Relaxed point defects in Ir2Si (Fm-3m)

Each is one defect in a periodic cell, named by the atoms that it adds and removes. Nearby atoms may have rearranged, and its site needn't be the most stable one. Unless it was free, the lattice is the bulk crystal's, which may come from another functional.

One Ir vacancy (Ir31Si16), relaxed in r2SCAN:
47
Lattice="-5.6098 5.6098 -5.6098 5.6098 5.6098 -5.6098 5.6098 -5.6098 -5.6098" pbc="T T T"
Ir 1.402 1.402 -12.562
Ir 4.212 1.415 -12.626
Ir 1.415 4.212 -12.626
Ir 4.232 4.232 -12.647
Si 2.846 2.846 -11.261
Si 5.601 0.012 -11.207
Si 8.424 2.793 -11.207
Si 0.012 5.601 -11.207
Si 2.793 8.424 -11.207
Ir 4.212 -1.407 -9.804
Ir 1.402 -1.343 -9.817
Ir -1.343 1.402 -9.817
Ir 4.148 1.402 -9.817
Ir 7.012 1.402 -9.817
Ir 1.402 4.148 -9.817
Ir -1.407 4.212 -9.804
Ir 4.212 4.212 -9.83
Ir 1.402 7.012 -9.817
Si 2.846 -0.041 -8.373
Si 8.424 0.012 -8.427
Si -0.041 2.846 -8.373
Si 5.601 2.793 -8.427
Si 2.793 5.601 -8.427
Si 0.012 8.424 -8.427
Ir 1.402 1.402 -7.072
Ir 1.415 -1.407 -7.008
Ir 4.232 -1.427 -6.987
Ir -1.407 1.415 -7.008
Ir 4.212 1.39 -7.008
Ir 7.012 1.402 -7.012
Ir -1.427 4.232 -6.987
Ir 1.39 4.212 -7.008
Ir 4.182 4.182 -7.037
Ir 6.999 4.203 -7.017
Ir 1.402 7.012 -7.012
Ir 4.203 6.999 -7.017
Si 5.569 5.569 -5.651
Si 0.012 0.012 -5.619
Si 2.793 2.793 -5.619
Ir 1.402 -1.402 -4.207
Ir -1.402 1.402 -4.207
Ir 1.402 1.402 -4.207
Ir 4.207 1.402 -4.207
Ir 1.402 4.207 -4.207
Ir 4.203 4.203 -4.22
Si 2.793 0.012 -2.796
Si 0.012 2.793 -2.796
